Relaxed structures: P42/mnm IrO2(110) on Fm-3m Au(100)

4 cells of IrO2(110) on 9 of Au(100), with [1-1-2] along [011]; the film is strained by −2.4% and −2.4% in the plane and +1.1% along its normal. The learned potential PET-MAD placed the film on the substrate, for up to three pairs of terminations. DFT then relaxed up to 6 Å on each side of the interface, with the rest of the substrate held and the rest of the film rigid, and the same atoms of each slab alone.

The interface (54 Au, 32 Ir and 64 O atoms), relaxed in r2SCAN+rVV10:
150
Lattice="8.722 0 0 0 8.722 0 0 0 38.4" pbc="T T F"
Au 1.456 1.448 7.16
Au 4.364 1.448 7.16
Au 7.271 1.448 7.16
Au 1.456 4.355 7.16
Au 4.364 4.355 7.16
Au 7.271 4.355 7.16
Au 1.456 7.262 7.16
Au 4.364 7.262 7.16
Au 7.271 7.262 7.16
Au 0.001 2.9 9.197
Au 2.908 2.9 9.197
Au 5.816 2.9 9.197
Au 0.001 5.807 9.197
Au 2.908 5.807 9.197
Au 5.816 5.807 9.197
Au 0.001 8.715 9.197
Au 2.908 8.715 9.197
Au 5.816 8.715 9.197
Au 1.46 1.457 11.265
Au 4.368 1.457 11.265
Au 7.275 1.457 11.265
Au 1.46 4.364 11.265
Au 4.368 4.364 11.265
Au 7.275 4.364 11.265
Au 1.46 7.271 11.265
Au 4.368 7.271 11.265
Au 7.275 7.271 11.265
Au 5.803 0.024 13.329
Au 2.895 2.891 13.316
Au 5.801 2.935 13.309
Au 8.711 2.933 13.329
Au 0.02 5.795 13.344
Au 2.922 5.813 13.301
Au 5.845 5.841 13.317
Au 0.018 8.717 13.274
Au 2.94 8.715 13.343
Au 1.43 1.413 15.297
Au 7.24 1.496 15.306
Au 4.355 4.382 15.311
Au 7.324 7.308 15.301
Au 1.488 4.323 15.412
Au 1.514 7.223 15.365
Au 4.415 7.251 15.412
Au 4.367 1.571 15.461
Au 7.167 4.369 15.463
Au 5.944 0.096 17.238
Au 8.646 2.791 17.237
Au 0.026 5.884 17.246
Au 2.852 8.714 17.244
Au 3.203 5.539 17.43
Au 0.034 8.704 17.579
Au 2.619 2.696 17.666
Au 5.286 3.458 17.712
Au 6.046 6.125 17.668
O 6.53 2.223 19.099
O 0.043 4.355 19.109
O 2.232 6.521 19.119
O 4.398 8.712 19.109
O 0.298 1.916 20.234
O 6.836 8.454 20.235
Ir 0.046 8.706 20.241
O 1.979 0.24 20.265
Ir 2.23 2.172 20.29
O 2.479 4.102 20.335
Ir 4.415 4.338 20.332
O 4.65 6.273 20.335
Ir 6.58 6.522 20.291
O 8.512 6.773 20.266
Ir 5.496 1.075 20.366
O 4.157 2.408 20.383
Ir 7.678 3.257 20.365
O 6.345 4.595 20.383
Ir 1.137 5.436 20.368
Ir 3.317 7.616 20.368
O 6.607 2.146 21.603
O 0.056 4.336 21.606
O 2.215 6.538 21.607
O 4.416 8.698 21.606
O 2.208 2.163 22.307
O 4.374 4.379 22.305
O 6.591 6.545 22.307
O 0.039 8.715 22.299
Ir 1.128 1.077 23.543
O 4.654 1.92 23.546
Ir 3.307 3.258 23.545
O 6.834 4.1 23.546
Ir 5.495 5.446 23.545
O 0.292 6.281 23.55
Ir 7.676 7.626 23.543
O 2.473 8.461 23.55
O 6.332 0.242 23.558
Ir 6.584 2.17 23.555
O 8.512 2.421 23.558
Ir 0.041 4.35 23.557
O 1.968 4.603 23.561
Ir 2.221 6.532 23.557
O 4.151 6.786 23.561
Ir 4.403 8.713 23.557
O 2.222 2.17 24.797
O 4.402 4.351 24.797
O 6.583 6.531 24.797
O 0.041 8.712 24.797
O 6.581 2.173 25.52
O 0.039 4.354 25.52
O 2.22 6.535 25.52
O 4.4 8.715 25.52
O 1.972 0.24 26.774
Ir 5.493 1.081 26.764
O 0.291 1.921 26.764
Ir 2.223 2.171 26.767
O 4.152 2.421 26.774
Ir 7.673 3.262 26.764
O 2.472 4.101 26.764
Ir 4.403 4.352 26.767
O 6.333 4.601 26.774
Ir 1.132 5.442 26.764
O 4.652 6.282 26.764
Ir 6.584 6.532 26.767
O 8.513 6.782 26.774
Ir 3.312 7.623 26.764
O 6.833 8.462 26.764
Ir 0.042 8.713 26.767
O 6.592 2.164 27.983
O 0.05 4.345 27.983
O 2.231 6.525 27.983
O 4.411 8.706 27.983
O 0.034 0 28.725
O 2.214 2.18 28.725
O 4.395 4.361 28.725
O 6.575 6.541 28.725
Ir 4.383 0.011 29.912
Ir 6.564 2.191 29.912
Ir 0.022 4.372 29.912
Ir 2.203 6.552 29.912
O 6.307 0.266 30.014
Ir 1.113 1.102 30.004
O 8.488 2.447 30.014
Ir 3.294 3.283 30.004
O 1.946 4.628 30.014
Ir 5.474 5.463 30.004
O 4.127 6.808 30.014
Ir 7.655 7.644 30.004
O 4.639 1.935 30.055
O 6.82 4.115 30.055
O 0.278 6.295 30.055
O 2.459 8.476 30.055
O 0.009 0.025 31.182
O 2.189 2.206 31.182
O 4.37 4.387 31.182
O 6.55 6.567 31.182

The strained slab of P42/mnm IrO2(110) alone (32 Ir and 64 O atoms), relaxed in r2SCAN+rVV10:
96
Lattice="8.722 0 0 0 8.722 0 0 0 25.6" pbc="T T F"
O 6.601 2.157 6.753
O 0.059 4.337 6.753
O 2.24 6.518 6.753
O 4.42 8.698 6.753
Ir 5.525 1.052 7.949
O 0.327 1.888 7.896
Ir 7.705 3.233 7.949
O 2.508 4.069 7.896
Ir 1.164 5.413 7.949
O 4.688 6.249 7.896
Ir 3.344 7.593 7.949
O 6.869 8.43 7.896
O 2.001 0.214 7.992
Ir 2.255 2.141 8.035
O 4.181 2.395 7.992
Ir 4.435 4.322 8.035
O 6.362 4.575 7.992
Ir 6.616 6.502 8.035
O 8.542 6.756 7.992
Ir 0.074 8.682 8.035
O 6.615 2.143 9.214
O 0.074 4.323 9.214
O 2.254 6.503 9.214
O 4.434 8.684 9.214
O 8.706 0.05 9.955
O 2.164 2.231 9.955
O 4.345 4.411 9.955
O 6.525 6.592 9.955
O 4.651 1.925 11.147
O 6.831 4.106 11.147
O 0.29 6.286 11.147
O 2.471 8.466 11.147
O 6.326 0.251 11.206
Ir 1.127 1.087 11.191
Ir 6.582 2.175 11.175
O 8.507 2.431 11.206
Ir 3.307 3.268 11.191
Ir 0.04 4.356 11.175
O 1.964 4.611 11.206
Ir 5.488 5.449 11.191
Ir 2.22 6.536 11.175
O 4.145 6.792 11.206
Ir 7.668 7.629 11.191
Ir 4.401 8.717 11.175
O 2.221 2.174 12.435
O 4.402 4.354 12.435
O 6.582 6.535 12.435
O 0.041 8.715 12.435
O 6.58 2.177 13.158
O 0.038 4.357 13.158
O 2.219 6.538 13.158
O 4.399 8.718 13.158
O 1.971 0.243 14.412
Ir 5.492 1.084 14.402
O 0.29 1.924 14.402
Ir 2.222 2.174 14.405
O 4.151 2.424 14.412
Ir 7.672 3.265 14.402
O 2.471 4.104 14.402
Ir 4.402 4.355 14.405
O 6.332 4.604 14.412
Ir 1.131 5.445 14.402
O 4.651 6.285 14.402
Ir 6.583 6.535 14.405
O 8.512 6.785 14.412
Ir 3.311 7.626 14.402
O 6.832 8.466 14.402
Ir 0.041 8.716 14.405
O 6.591 2.168 15.621
O 0.049 4.348 15.621
O 2.23 6.529 15.621
O 4.41 8.709 15.621
O 0.033 0.003 16.363
O 2.213 2.184 16.363
O 4.394 4.364 16.363
O 6.574 6.545 16.363
Ir 4.383 0.014 17.55
Ir 1.113 1.106 17.642
Ir 6.563 2.195 17.55
Ir 3.293 3.286 17.642
Ir 0.021 4.375 17.55
Ir 5.473 5.467 17.642
Ir 2.202 6.556 17.55
Ir 7.654 7.647 17.642
O 6.307 0.27 17.652
O 4.639 1.938 17.693
O 8.487 2.45 17.652
O 6.819 4.118 17.693
O 1.946 4.631 17.652
O 0.278 6.299 17.693
O 4.126 6.811 17.652
O 2.458 8.479 17.693
O 0.008 0.029 18.82
O 2.188 2.209 18.82
O 4.369 4.39 18.82
O 6.549 6.57 18.82
